Relaxed point defects in Ba2TiTaO6 (Fm-3m)

Each is one defect in a periodic cell, named by the atoms that it adds and removes. Nearby atoms may have rearranged, and its site needn't be the most stable one. Unless it was free, the lattice is the bulk crystal's, which may come from another functional.

One O vacancy (Ba12O35Ta6Ti6, net moment 0.5 μB), relaxed in r2SCAN:
59
Lattice="8.1079 4.054 -4.054 4.054 -8.1079 -4.054 -8.1079 4.054 -4.054" pbc="T T T"
O 4.066 0.001 -10.143
Ba 2.018 2.034 -10.128
O -0.021 -2.066 -8.105
O 4.052 -2.02 -8.11
O 8.1 -2.046 -8.104
O -2.048 0.002 -8.107
Ti -0.005 0 -8.111
O 2.039 -0.008 -8.12
Ta 4.051 -0.006 -8.108
O 6.064 0.002 -8.108
Ti 8.104 -0.003 -8.097
O -0.004 2.049 -8.108
O 4.049 2.024 -8.111
Ti 4.05 4.043 -8.105
Ta -0.003 4.054 -8.102
O 2.01 4.054 -8.11
O 0.012 6.089 -8.109
O -0.021 -4.056 -6.103
O 4.054 -4.056 -6.068
O 8.099 -4.058 -6.085
Ba -2.028 -2.033 -6.081
Ba 2.03 -2.019 -6.067
Ba 6.076 -2.024 -6.077
O -4.058 -0.003 -6.098
O -0.004 -0.001 -6.071
O 4.05 0 -6.103
O 8.103 0.003 -6.078
Ba -2.024 2.013 -6.089
Ba 2.022 2.023 -6.084
Ba 6.072 2.02 -6.088
O 4.046 4.05 -6.062
O -0.002 4.056 -6.088
Ba -2.028 6.085 -6.085
Ba 2.027 6.09 -6.09
O -4.075 4.051 -6.042
O 4.066 -6.097 -4.054
O 2.036 -4.07 -4.068
Ta 4.052 -4.054 -4.053
O -0.004 -2.01 -4.05
O 4.05 -2.037 -4.053
Ta -0.002 -0.001 -4.054
O 2.006 -0.001 -4.056
Ti 4.049 0.003 -4.054
O -4.075 2.049 -4.052
O 0 2.014 -4.052
Ta -3.999 4.055 -4.055
Ti 0.019 4.054 -4.054
Ta 4.029 4.055 -4.055
Ti 8.047 4.059 -4.059
O -2.018 0.014 -4.038
O 6.093 0.012 -4.046
O 4.045 2.031 -4.05
O -2.013 4.043 -4.043
O 2.026 4.048 -4.048
O 6.051 4.044 -4.044
Ba 2.026 -2.027 -2.021
O 0.012 0 -2.011
Ba -2.03 2.022 -2.022
Ba 2.024 2.021 -2.021
